Relaxed structures: amorphous SiO2/HfO2 with an oxide layer of 75% W and 25% Gd

Each slab has the added oxide between SiO2 below and HfO2 above. Learned potentials melted, quenched and relaxed it. DFT then relaxed only its middle, for up to 12 steps.

A slab (Gd2Hf24O117Si24W6), relaxed in r2SCAN:
173
Lattice="10.5 0 0 0 10.5 0 0 0 31" pbc="T T F"
O 3.967 4.629 5.469
O 3.258 1.998 5.704
O 1.226 3.705 5.76
O 4.621 7.228 5.802
Si 2.859 3.557 6.064
O 6.643 5.344 6.132
Si 5.016 5.669 6.216
O 9.648 1.973 6.532
O 9.304 4.615 6.512
O 6.356 9.007 6.466
O 3.869 9.921 6.521
O 8.404 7.239 6.57
Si 10.417 3.417 6.742
Si 4.815 8.59 6.736
O 8.76 9.915 6.693
Si 8.084 5.656 6.896
Si 3.644 0.997 6.951
Si 7.81 8.662 7.098
Si 8.967 0.831 7.481
O 5.014 1.647 7.539
O 2.965 3.715 7.675
O 4.716 5.544 7.793
O 7.546 1.38 8.039
O 2.458 1.23 8.093
O 0.539 3.223 8.261
O 4.599 8.04 8.265
O 2.336 6.853 8.449
O 8.011 5.58 8.525
Si 2.073 2.758 8.627
Si 6.07 1.26 8.686
Si 3.93 6.607 8.691
O 7.625 8.585 8.731
O 9.85 0.458 8.775
O 5.637 10.237 9.055
O 10.43 6.488 9.249
O 0.984 8.976 9.341
Si 1.234 7.372 9.508
Si 9.05 5.804 9.754
O 2.653 3.642 9.946
Si 6.739 9.344 9.856
O 5.898 2.198 9.993
O 1.466 1.658 10.107
O 4.026 6.015 10.193
Si 9.224 0.523 10.313
W 1.455 10.427 10.447
O 9.46 4.468 10.544
O 7.825 10.315 10.562
O 9.059 2.022 10.705
Si 3.39 4.674 10.894
O 8.398 6.704 10.924
O 1.686 7.345 11.056
O 6.054 8.617 11.103
O 10.329 10.336 11.344
Si 5.833 2.773 11.53
Si 8.863 3.358 11.541
O 2.742 10.081 11.511
O 4.625 3.933 11.65
O 7.273 3.538 11.775
O 2.324 5.107 12.077
Si 1.522 6.492 12.422
Si 8.825 6.729 12.507
Si 6.482 8.246 12.613
O 5.41 1.828 12.735
O 10.406 6.475 12.693
O 5.816 6.761 12.805
O 9.792 3.272 12.861
O 8.115 8.161 12.874
O 8.066 5.616 13.434
O 1.829 2.326 13.476
O 2.197 7.143 13.717
Si 0.315 2.489 13.831
O 5.967 9.192 13.846
Gd 3.949 3.039 13.931
Si 6.504 5.772 13.919
O 9.975 1.006 14.105
O 5.667 4.537 14.379
O 2.742 4.821 15.037
O 6.613 7.008 15.137
Si 5.605 8.402 15.23
O 0.154 3.162 15.345
O 4.053 8.102 15.253
W 2.863 6.563 15.436
W 9.119 0.458 15.631
O 8.735 9.2 15.675
O 7.653 1.45 15.893
O 4.052 1.785 15.893
O 9.235 6.554 16.245
O 1.579 7.046 16.466
W 7.905 7.567 16.745
O 6.251 8.86 16.659
O 4.219 6.112 16.796
O 10.257 0.863 16.906
O 1.972 2.2 17.241
W 0.406 3.099 17.184
O 9.002 3.283 17.407
O 0.958 4.733 17.547
O 5.224 3.375 17.602
O 7.085 6.074 17.553
W 3.919 1.84 17.663
Hf 7.152 2.275 17.82
O 3.238 0.124 18.224
O 5.559 0.92 18.196
Hf 5.219 5.474 18.222
O 8.558 8.201 18.295
Gd 9.018 5.258 18.547
O 8.197 0.857 18.573
O 3.299 2.831 19.238
O 7.162 3.788 19.209
O 0.309 3.144 19.305
O 5.63 7.311 19.339
Hf 5.117 9.517 19.296
O 3.653 5.457 19.505
O 3.43 8.388 19.587
O 0.333 9.038 19.566
O 0.202 6.008 19.725
Hf 8.879 9.882 19.694
Hf 1.813 4.748 19.853
Hf 2.125 9.899 19.9
O 6.97 9.423 20.04
O 8.045 5.933 20.447
O 4.232 0.305 20.577
O 1.743 1.073 20.881
O 9.467 0.668 20.996
Hf 3.942 6.965 21.038
Hf 6.978 7.536 21.011
Hf 3.623 2.094 21.109
Hf 0.013 2.243 21.107
Hf 7.029 4.288 21.123
Hf 0.349 7.503 21.062
O 2.033 6.206 21.278
O 5.666 5.863 21.425
O 8.945 8.38 21.401
O 5.305 3.223 21.508
O 1.897 3.507 21.496
O 8.896 3.513 21.575
O 5.229 8.509 21.59
O 1.861 8.758 21.59
O 0.125 2.159 23.194
O 3.63 2.159 23.198
O 7.126 2.161 23.197
O 0.127 7.408 23.194
O 3.629 7.409 23.197
O 7.122 7.41 23.198
O 0.129 4.684 23.389
O 3.63 4.686 23.389
O 7.124 4.687 23.391
O 0.127 9.936 23.389
O 3.63 9.936 23.39
O 7.125 9.938 23.388
Hf 1.879 3.57 23.677
Hf 5.377 3.569 23.681
Hf 8.876 3.57 23.678
Hf 1.877 8.821 23.675
Hf 5.378 8.819 23.679
Hf 8.876 8.821 23.678
Hf 0.128 0.908 24.778
Hf 3.63 0.905 24.781
Hf 7.128 0.906 24.78
Hf 0.129 6.156 24.777
Hf 3.629 6.156 24.78
Hf 7.126 6.155 24.782
O 1.875 7.45 25.147
O 8.879 7.447 25.148
O 1.874 2.201 25.151
O 5.381 2.2 25.157
O 8.88 2.2 25.153
O 1.88 5.008 25.204
O 5.376 5.005 25.212
O 8.877 5.006 25.204
O 5.377 7.449 25.154
O 1.88 10.26 25.202
O 5.378 10.257 25.207
O 8.877 10.258 25.204

A slab (Gd2Hf24O117Si24W6), relaxed in r2SCAN:
173
Lattice="10.5 0 0 0 10.5 0 0 0 31" pbc="T T F"
O 2.502 4.258 5.397
O 5.231 5.897 5.619
O 10.445 3.09 5.815
Si 3.899 4.96 6.046
O 7.493 2.953 6.241
O 7.966 6.501 6.276
Si 1.437 3.488 6.41
O 4.702 3.563 6.374
Si 9.06 3.06 6.756
Si 6.396 6.218 6.763
O 0.376 6.528 6.789
O 3.147 6.063 7.019
O 2.119 2.193 7.074
Si 6.14 3.351 7.123
Si 9.309 6.097 7.159
O 9.16 4.525 7.4
O 5.918 7.503 7.619
O 6.425 4.864 7.7
Si 1.668 5.991 7.709
O 9.197 1.808 7.789
O 1.319 4.409 7.77
O 5.834 2.175 8.193
O 3.481 0.656 8.439
O 5.696 10.062 8.357
Si 2.323 1.757 8.627
O 9.209 6.753 8.607
Si 6.169 8.598 8.778
Si 5.029 0.92 8.857
O 7.749 8.847 8.97
O 0.892 1.212 9.148
O 1.892 6.64 9.189
Si 9.854 1.72 9.272
Si 8.765 7.823 9.689
O 2.971 2.698 9.786
O 9.744 3.168 9.974
O 9.033 0.683 10.203
O 5.488 8.271 10.206
O 9.892 8.74 10.404
O 5.057 1.267 10.459
O 7.987 6.906 10.739
O 0.146 5.452 10.843
Si 1.534 6.304 10.763
Si 3.729 1.962 11.072
Si 10.329 3.919 11.264
Si 9.593 10.095 11.266
O 2.674 5.388 11.514
O 2.872 0.765 11.74
O 1.218 3.234 11.741
O 1.412 7.594 11.713
Si 5.345 8.352 11.815
O 0.338 0.297 11.998
O 7.096 4.817 12.107
O 3.808 8.304 12.136
O 3.842 3.146 12.174
Si 7.511 6.376 12.155
Si 2.498 4.035 12.382
O 8.564 9.701 12.445
O 9.358 3.779 12.549
O 6.138 7.125 12.492
O 5.999 9.626 12.61
Si 1.73 0.358 12.794
O 7.159 2.211 12.893
Si 2.434 8.006 12.922
Si 7.804 3.676 12.982
O 8.737 6.639 13.204
O 1.959 9.448 13.505
Si 7.353 9.635 13.495
O 1.727 1.426 14.048
O 2.043 4.078 13.958
O 2.6 6.985 14.112
O 7.315 0.347 14.561
O 4.9 1.789 14.582
O 7.381 3.846 14.61
O 7.591 8.452 14.6
O 5.357 5.817 14.687
Si 8.799 7.318 14.693
W 6.575 2.003 14.807
O 9.897 2.385 14.839
W 1.032 2.843 15.035
O 10.109 7.912 15.344
O 8.121 6.154 15.639
O 0.372 4.587 15.881
W 6.449 5.424 16.017
Gd 3.593 6.869 15.967
O 5.388 3.829 16.344
O 6.906 1.899 16.643
O 2.868 8.889 16.575
O 2.941 4.848 16.702
O 1.558 2.44 16.764
O 8.899 10.043 16.932
O 5.671 6.63 17.069
Gd 0.596 8.919 17.122
O 5.752 9.461 17.119
O 1.33 6.785 17.347
W 1.296 5.03 17.373
W 7.514 9.158 17.562
O 7.288 4.593 17.785
O 8.177 7.508 17.828
O 4.379 1.624 17.899
W 5.735 2.889 17.953
Hf 3.86 9.573 18.103
O 2.046 0.073 18.336
Hf 2.249 1.963 18.649
O 10.202 4.851 18.614
O 3.737 7.749 18.878
O 2.106 4.135 19.028
O 4.827 4.074 19
Hf 8.345 5.734 19.044
O 7.381 9.779 19.234
O 6.889 2.256 19.252
O 0.175 8.415 19.279
O 0.551 2.308 19.775
O 3.521 2.237 20.243
O 7.406 7.194 20.228
O 3.973 9.809 20.242
Hf 0.571 4.462 20.541
O 7.463 4.643 20.547
Hf 3.649 4.333 20.678
O 2.08 5.983 20.735
O 9.786 5.979 20.809
Hf 3.693 7.779 20.841
Hf 0.25 7.724 21.039
O 4.77 6.006 21.052
O 8.609 0.771 21.216
Hf 7.26 2.5 21.17
Hf 7.298 9.651 21.188
O 5.999 0.737 21.446
Hf 0.03 1.397 21.435
Hf 3.804 0.805 21.525
Hf 6.659 6.144 21.597
O 1.83 0.613 21.662
O 9.342 3.212 21.689
O 5.484 3.488 21.787
O 1.982 3.605 21.778
O 5.644 8.424 21.782
O 2.032 8.452 21.757
O 9.084 8.724 21.789
O 0.292 2.044 23.373
O 3.789 2.044 23.374
O 7.291 2.046 23.373
O 0.293 7.294 23.375
O 3.79 7.294 23.377
O 7.294 7.295 23.376
O 0.297 4.571 23.57
O 3.796 4.57 23.57
O 7.297 4.573 23.567
O 0.296 9.82 23.57
O 3.795 9.82 23.57
O 7.296 9.821 23.567
Hf 2.046 3.456 23.86
Hf 5.546 3.457 23.857
Hf 9.046 3.458 23.858
Hf 2.045 8.706 23.861
Hf 5.545 8.708 23.859
Hf 9.045 8.707 23.86
Hf 0.296 0.793 24.958
Hf 3.796 0.793 24.958
Hf 7.296 0.793 24.956
Hf 0.298 6.042 24.96
Hf 3.798 6.041 24.96
Hf 7.297 6.042 24.959
O 2.042 2.086 25.333
O 5.543 2.087 25.329
O 9.043 2.087 25.329
O 2.043 7.335 25.335
O 5.543 7.337 25.331
O 9.046 7.337 25.333
O 2.049 4.894 25.385
O 5.548 4.895 25.384
O 9.047 4.896 25.383
O 2.046 10.144 25.384
O 5.547 10.146 25.383
O 9.046 10.145 25.383

A slab (Gd2Hf24O117Si24W6), relaxed in r2SCAN:
173
Lattice="10.5 0 0 0 10.5 0 0 0 30" pbc="T T F"
O 4.016 4.548 5.114
O 1.372 5.433 5.233
O 9.2 5.596 5.186
O 5.059 8.904 5.194
O 6.581 5.103 5.32
O 3.246 7.139 5.293
O 7.426 7.683 5.359
O 7.062 10.428 5.432
O 5.934 2.507 5.477
O 8.515 2.015 5.581
O 2.529 9.743 5.572
Si 2.9 5.617 5.701
O 0.161 3.307 5.753
Si 5.436 4.038 5.785
Si 7.759 6.128 5.768
O 0.315 0.647 5.883
Si 0.003 4.905 5.907
Si 3.629 8.592 5.865
Si 6.535 8.962 5.861
Si 7.073 1.446 6.011
Si 9.963 1.967 6.283
Si 1.467 10.311 6.657
O 2.956 5.472 7.326
O 5.168 4.098 7.4
O 7.894 6.068 7.379
O 0.84 8.974 7.375
O 10.377 5.223 7.506
O 3.792 8.636 7.501
O 6.391 8.9 7.5
O 7.075 1.338 7.63
O 2.117 0.875 7.73
O 9.82 1.981 7.903
O 5.305 6.587 7.86
Si 4.356 5.309 8.125
O 4.625 1.343 8.209
Si 5.158 8.145 8.242
Si 9.157 5.873 8.358
O 9.644 7.351 8.815
Si 0.077 8.659 8.775
Si 3.188 1.136 8.928
Si 6.099 1.586 8.884
O 9.736 10.021 9.007
Si 9.814 1.109 9.254
O 6.511 3.025 9.535
O 8.619 4.851 9.497
O 4.082 5.24 9.701
O 5.068 8.27 9.832
O 3.163 2.429 9.944
O 3.027 10.37 9.926
O 1.154 8.49 9.958
O 6.08 0.499 10.089
O 8.561 1.369 10.216
O 0.572 1.576 10.187
Si 7.458 4.098 10.337
O 6.414 5.154 10.935
Si 2.1 9.416 10.863
Si 4.822 5.264 11.146
Si 4.67 8.208 11.407
Si 3.494 2.551 11.54
O 8.142 3.385 11.628
Si 5.834 0.44 11.693
O 3.114 8.508 11.683
Si 0.816 1.329 11.782
Si 8.432 1.815 11.769
O 4.101 4.016 11.921
O 4.762 6.678 11.941
O 1.222 10.275 11.922
O 4.58 1.434 12.025
O 10.02 6.037 11.952
O 5.542 9.396 12.11
O 2.056 2.261 12.302
O 7.205 0.98 12.415
O 9.865 1.549 12.56
W 10.009 5.635 13.618
O 0.709 4.275 13.748
O 8.438 4.672 13.982
O 8.614 7.239 14.064
O 0.576 6.889 14.607
O 5.988 8.353 14.749
O 8.188 9.744 15.047
O 0.677 0.01 15.084
O 5.534 0.968 15.11
O 8.493 2.54 15.192
O 3.485 9.564 15.18
O 3.936 3.762 15.45
W 7.791 8.008 15.423
Hf 9.439 0.806 15.486
Gd 1.653 3.467 15.57
W 8.1 4.232 15.863
O 7.247 5.928 15.872
O 9.854 5.192 15.998
W 4.771 2.188 16.085
O 6.329 3.553 16.096
O 3.936 7.08 16.117
W 4.727 8.645 16.11
O 2.98 1.526 16.178
Hf 1.997 10.227 16.419
W 0.627 6.636 16.531
O 0.192 2.195 16.555
O 1.54 8.191 16.58
O 1.898 5.404 16.73
O 9.168 7.948 16.701
Gd 5.107 5.333 16.862
O 6.437 8.045 17.101
O 9.206 0.32 17.354
O 8.598 3.821 17.675
O 4.243 9.497 17.735
O 5.132 1.914 17.817
O 0.048 6.823 18.338
O 1.133 9.993 18.291
Hf 9.759 2.054 18.406
O 6.583 5.479 18.467
Hf 9.801 8.984 18.54
O 4.129 4.309 18.55
O 7.857 9.229 18.894
Hf 6.758 7.442 19.106
O 0.908 2.138 19.36
O 4.756 7.15 19.389
O 8.004 2.174 19.48
O 3.218 0.934 19.67
Hf 4.46 2.555 19.712
Hf 7.764 4.376 19.653
O 9.706 0.28 19.836
O 8.335 6.417 19.866
Hf 4.338 9.723 19.866
O 1.962 6.222 20.021
Hf 7.594 0.293 20.144
Hf 1.297 0.372 20.127
O 5.697 0.871 20.095
Hf 3.726 5.532 20.104
Hf 0.016 6.236 20.341
O 9.693 4.281 20.38
O 10.018 8.308 20.44
O 6.012 3.706 20.53
O 2.989 3.628 20.616
O 6.148 8.917 20.561
O 2.596 9.147 20.575
O 0.869 5.013 22.14
O 4.369 5.013 22.142
O 7.871 5.014 22.141
O 0.867 10.264 22.156
O 4.368 10.265 22.153
O 7.87 10.264 22.151
O 0.867 2.486 22.342
O 4.369 2.484 22.34
O 7.866 2.485 22.341
O 0.869 7.738 22.346
O 4.369 7.739 22.345
O 7.867 7.738 22.345
Hf 2.619 3.599 22.622
Hf 6.118 3.598 22.625
Hf 9.617 3.6 22.623
Hf 2.619 8.852 22.638
Hf 6.119 8.851 22.635
Hf 9.618 8.852 22.636
Hf 0.867 1.017 23.737
Hf 4.368 1.015 23.735
Hf 7.868 1.013 23.734
Hf 0.867 6.259 23.728
Hf 4.368 6.26 23.727
Hf 7.867 6.261 23.727
O 2.618 4.965 24.098
O 6.119 4.964 24.098
O 9.621 4.965 24.098
O 2.619 10.219 24.112
O 6.122 10.217 24.109
O 9.616 10.218 24.112
O 2.618 2.161 24.152
O 6.116 2.159 24.156
O 9.616 2.161 24.153
O 2.618 7.405 24.157
O 6.117 7.405 24.157
O 9.616 7.405 24.156

A slab (Gd2Hf24O117Si24W6), relaxed in r2SCAN:
173
Lattice="10.5 0 0 0 10.5 0 0 0 31" pbc="T T F"
O 6.726 3.791 5.433
O 4.233 2.712 5.503
O 1.91 1.123 5.892
O 9.252 4.657 5.929
Si 5.255 3.833 6.118
O 4.84 5.424 6.097
O 0.233 6.815 6.246
O 0.331 9.541 6.268
Si 3.357 1.663 6.419
Si 7.985 3.82 6.461
O 4.16 0.255 6.647
O 8.543 8.26 6.721
O 8.288 2.269 6.779
Si 10.364 5.351 6.884
Si 10.164 8.204 6.881
Si 1.011 0.326 6.994
O 1.026 4.237 7.027
O 6.202 9.382 7.121
O 4.175 7.852 7.253
Si 4.406 6.244 7.462
Si 4.647 9.438 7.5
O 10.489 1.35 7.699
O 2.946 2.609 7.7
O 5.408 3.419 7.715
Si 7.622 9.087 7.774
O 7.623 4.59 7.851
O 3.037 5.492 7.853
Si 8.918 1.454 8.017
Si 2.288 4.052 8.028
O 8.337 10.475 8.111
O 1.908 10.267 8.218
O 9.9 5.67 8.416
O 10.433 8.205 8.495
Si 6.268 4.406 8.704
O 5.475 5.844 8.671
O 4.267 9.809 9.041
O 7.386 8.302 9.16
O 8.599 2.178 9.415
Si 10.288 6.881 9.422
O 1.897 3.977 9.58
Si 2.808 10.267 9.579
O 1.165 6.526 10.147
O 6.673 3.776 10.16
O 2.729 1.183 10.383
O 9.096 7.082 10.556
Si 7.698 2.581 10.672
Si 1.469 5.045 10.707
Si 7.644 7.831 10.691
O 2.688 9.152 10.767
O 6.801 1.307 11.082
O 0.136 4.439 11.37
O 6.461 6.989 11.477
O 7.747 9.271 11.46
O 2.634 5.219 11.762
O 8.74 2.833 11.906
O 5.204 9.997 11.877
Si 6.737 10.444 11.923
Si 2.517 1.541 11.973
Si 3.706 9.354 12.052
O 0.938 2.002 12.18
Si 10.282 3.182 12.312
O 3.474 2.8 12.415
O 4.082 7.842 12.528
O 2.907 0.142 12.79
Si 5.374 6.809 12.751
Si 3.402 4.377 12.897
O 4.786 5.251 12.953
O 7.36 0.324 13.412
O 10.331 3.694 13.852
O 6.084 7.145 14.147
O 2.424 4.385 14.216
Si 1.06 3.832 14.912
O 3.448 8.294 15.132
O 5.613 10.126 15.236
W 7.285 0.259 15.255
O 9.287 0.641 15.277
O 1.257 2.259 15.432
O 0.765 9.389 15.447
O 4.482 3.008 15.515
O 8.877 6.514 15.873
W 0.489 0.628 16.01
Gd 5.587 8.018 16.014
O 0.63 4.895 16.065
O 6.933 1.796 16.154
O 7.697 9.271 16.299
W 2.457 8.755 16.508
O 2.48 0.079 16.635
O 9.511 2.849 16.851
O 1.238 7.354 16.913
W 10.142 6.256 16.992
W 5.188 2.955 17.092
O 6.905 3.871 17.363
O 0.178 0.571 17.726
W 8.152 2.56 17.841
O 3.692 8.224 17.77
O 4.801 1.407 17.932
O 4.363 4.251 18
O 9.5 7.875 18.146
O 8.174 0.75 18.204
O 6.262 8.001 18.225
O 9.535 5.181 18.308
Hf 7.829 9.162 18.384
O 8.758 2.983 19.534
Hf 4.733 7.836 19.688
O 6.425 10.086 19.73
O 3.583 6.198 19.765
O 6.135 2.77 19.858
O 0.951 6.204 19.873
O 1.095 9.591 19.89
O 3.884 9.728 19.929
Gd 10.215 0.943 20.021
O 3.57 2.717 19.964
O 0.772 2.951 20.028
O 6.043 6.078 19.955
Hf 4.765 1.049 20.097
Hf 4.689 4.466 20.142
Hf 10.404 7.936 20.067
O 8.855 9.319 20.228
Hf 10.094 4.628 20.3
O 9.004 6.624 20.684
Hf 7.389 2.755 21.435
Hf 2.294 6.25 21.445
Hf 2.394 9.709 21.442
O 8.535 1.109 21.475
Hf 2.192 2.726 21.456
Hf 7.281 6.126 21.481
Hf 7.345 9.944 21.481
O 3.376 0.982 21.643
O 8.546 4.385 21.586
O 3.475 7.929 21.552
O 3.337 4.515 21.666
O 6.42 8.041 21.775
O 0.907 0.975 21.9
O 6.012 1.012 21.882
O 6.016 4.427 21.912
O 0.817 4.608 21.949
O 0.864 7.966 21.912
O 2 2.755 23.562
O 7.25 2.758 23.561
O 1.998 6.246 23.563
O 7.249 6.248 23.563
O 1.996 9.746 23.559
O 7.246 9.751 23.557
O 9.969 9.75 23.75
O 4.723 2.748 23.762
O 9.971 2.749 23.756
O 4.72 6.246 23.762
O 9.97 6.248 23.759
O 4.718 9.744 23.756
Hf 0.584 0.999 24.041
Hf 5.832 0.996 24.043
Hf 0.587 4.499 24.046
Hf 5.837 4.498 24.049
Hf 0.583 7.998 24.042
Hf 5.832 7.996 24.045
Hf 3.248 2.745 25.149
Hf 8.498 2.748 25.145
Hf 8.498 6.248 25.148
Hf 3.245 9.742 25.146
Hf 8.497 9.748 25.141
Hf 3.247 6.243 25.15
O 1.95 1 25.515
O 7.201 1.002 25.515
O 1.953 4.498 25.523
O 7.204 4.501 25.524
O 1.95 7.995 25.518
O 7.202 8.003 25.516
O 4.39 0.99 25.568
O 9.642 0.996 25.566
O 4.396 4.494 25.575
O 9.646 4.497 25.569
O 4.391 7.995 25.573
O 9.643 8.002 25.567

A slab (Gd2Hf24O117Si24W6), relaxed in r2SCAN:
173
Lattice="10.5 0 0 0 10.5 0 0 0 31" pbc="T T F"
O 2.177 1.953 5.308
O 4.917 3.121 5.57
O 10.025 1.533 5.726
O 7.594 2.522 5.822
O 1.139 9.95 5.828
O 7.888 10.375 5.955
Si 1.027 1.058 6.086
Si 3.613 2.255 6.081
O 4.228 0.771 6.255
Si 8.544 1.323 6.37
Si 6.32 3.353 6.407
O 6.665 4.953 6.414
O 7.317 7.693 6.352
O 0.892 7.412 6.566
O 9.104 5.886 6.687
O 3.289 8.769 6.706
O 0.946 4.78 6.909
Si 1.653 8.799 6.875
Si 7.544 6.204 6.994
Si 7.343 9.203 6.955
Si 0.102 6.146 7.216
Si 4.272 9.977 7.224
O 5.803 9.532 7.346
O 3.107 3.1 7.381
O 1.308 1.248 7.691
O 6.145 2.661 7.885
Si 2.081 4.221 7.916
O 8.712 1.345 8.015
O 8.376 9.32 8.235
O 3.034 5.487 8.271
O 1.35 9.315 8.416
O 3.615 0.023 8.609
O 7.179 6.339 8.573
Si 2.012 0.276 8.803
O 10.498 6.438 8.796
Si 8.544 0.18 9.139
O 1.486 3.689 9.314
O 5.259 4.529 9.318
Si 5.914 3.065 9.444
Si 4.034 5.523 9.501
O 4.751 6.954 9.586
Si 6.372 6.854 9.887
O 7.192 0.301 10.059
O 9.739 0.05 10.235
O 1.878 0.922 10.248
O 4.72 2.237 10.171
O 7.255 3.029 10.356
Si 0.146 6.749 10.369
O 6.664 8.364 10.396
Si 1.635 4.306 10.799
O 3.087 5.125 10.808
O 1.49 7.487 10.836
O 0.289 5.207 11.014
O 9.281 7.341 10.999
Si 6.392 9.789 11.062
O 6.606 5.876 11.169
O 4.899 10.369 11.199
Si 4.766 1.453 11.589
Si 1.838 1.493 11.747
O 1.384 3.073 11.812
Si 9.691 0.224 11.883
Si 7.572 2.656 11.956
O 8.6 1.376 12.14
O 3.337 1.524 12.365
O 6.05 2.06 12.413
Hf 2.727 7.008 12.37
O 0.649 0.684 12.468
O 4.753 7.174 12.464
Si 6.192 6.48 12.636
Si 9.008 7.73 12.588
O 9.343 9.336 12.647
O 8.308 3.84 12.718
O 6.809 9.872 12.669
O 7.438 7.467 12.995
O 1.931 5.475 13.135
Gd 10.314 4.733 13.32
O 9.875 6.804 13.532
O 2.363 8.439 13.6
O 6.028 5.442 13.893
W 6.471 9.944 14.512
O 4.722 9.844 14.736
O 7.02 0.978 15.222
O 0.288 3.573 15.236
O 4.403 7.087 15.357
Hf 2.984 8.602 15.41
O 7.185 8.797 15.649
W 5.473 5.673 15.684
O 5.189 3.818 15.807
O 1.588 10.198 15.783
O 9.542 1.001 16.356
O 1.837 7.409 16.431
O 6.961 6.214 16.452
O 8.359 3.39 16.746
W 10.099 3.847 16.841
W 0.193 10.229 16.882
O 10.104 5.631 17.04
O 9.931 8.616 16.962
Hf 7.644 1.47 17.243
O 3.72 9.293 17.278
O 5.772 2.032 17.355
O 4.466 5.377 17.421
W 4.825 3.557 17.776
Gd 7.811 7.864 17.897
O 0.577 2.978 18.079
Hf 0.96 6.877 18.059
O 7.851 10.331 18.411
O 0.731 0.116 18.541
O 3.475 2.671 18.564
O 5.642 8.06 18.819
O 1.764 5.282 18.882
W 4.116 9.105 19.002
O 5.107 0.143 19.113
O 7.936 2.342 19.07
O 2.479 7.883 19.122
O 7.107 6.11 19.166
O 5.792 3.88 19.251
O 9.814 7.398 19.277
O 9.616 4.477 19.691
Hf 7.722 4.361 19.948
Hf 0.936 3.902 20.017
O 2.898 10.347 20.064
Hf 8.012 0.742 20.286
Hf 4.141 1.462 20.274
Hf 0.907 0.149 20.628
O 9.542 9.879 20.635
O 9.843 1.793 20.734
O 2.215 2.197 20.708
Hf 6.098 7.129 20.763
O 6.119 1.623 20.855
O 4.329 8.341 20.893
O 7.535 8.47 20.924
Hf 2.618 7.169 21.052
Hf 9.523 7.949 21.127
O 1.104 5.713 21.296
O 4.287 5.882 21.324
O 1.048 8.617 21.326
O 7.717 5.845 21.405
O 7.819 3.421 22.017
O 4.325 3.342 22.192
O 0.774 3.443 22.24
O 4.157 0.939 22.427
O 0.886 0.89 22.538
O 7.925 0.916 22.488
Hf 6.063 2.393 22.72
Hf 9.562 2.379 22.695
Hf 2.552 2.45 22.787
O 2.558 6.819 23.071
O 6.059 6.818 23.065
O 9.572 6.814 23.07
Hf 0.829 5.281 23.269
Hf 4.329 5.284 23.268
Hf 7.834 5.282 23.267
O 2.562 9.389 23.747
O 6.068 9.39 23.736
O 2.578 4.295 23.766
O 6.079 4.298 23.765
O 9.578 4.291 23.775
O 9.562 9.385 23.75
Hf 0.808 10.487 24.295
Hf 4.31 10.49 24.285
Hf 7.811 10.489 24.296
O 2.568 1.325 24.45
O 6.067 1.325 24.452
O 9.569 1.321 24.468
Hf 2.565 7.721 24.876
Hf 6.066 7.726 24.871
Hf 9.569 7.717 24.878
O 0.819 6.466 25.014
O 4.319 6.47 25.008
O 7.819 6.472 25.005
O 0.815 8.907 25.596
O 4.321 8.912 25.588
O 7.808 8.91 25.596
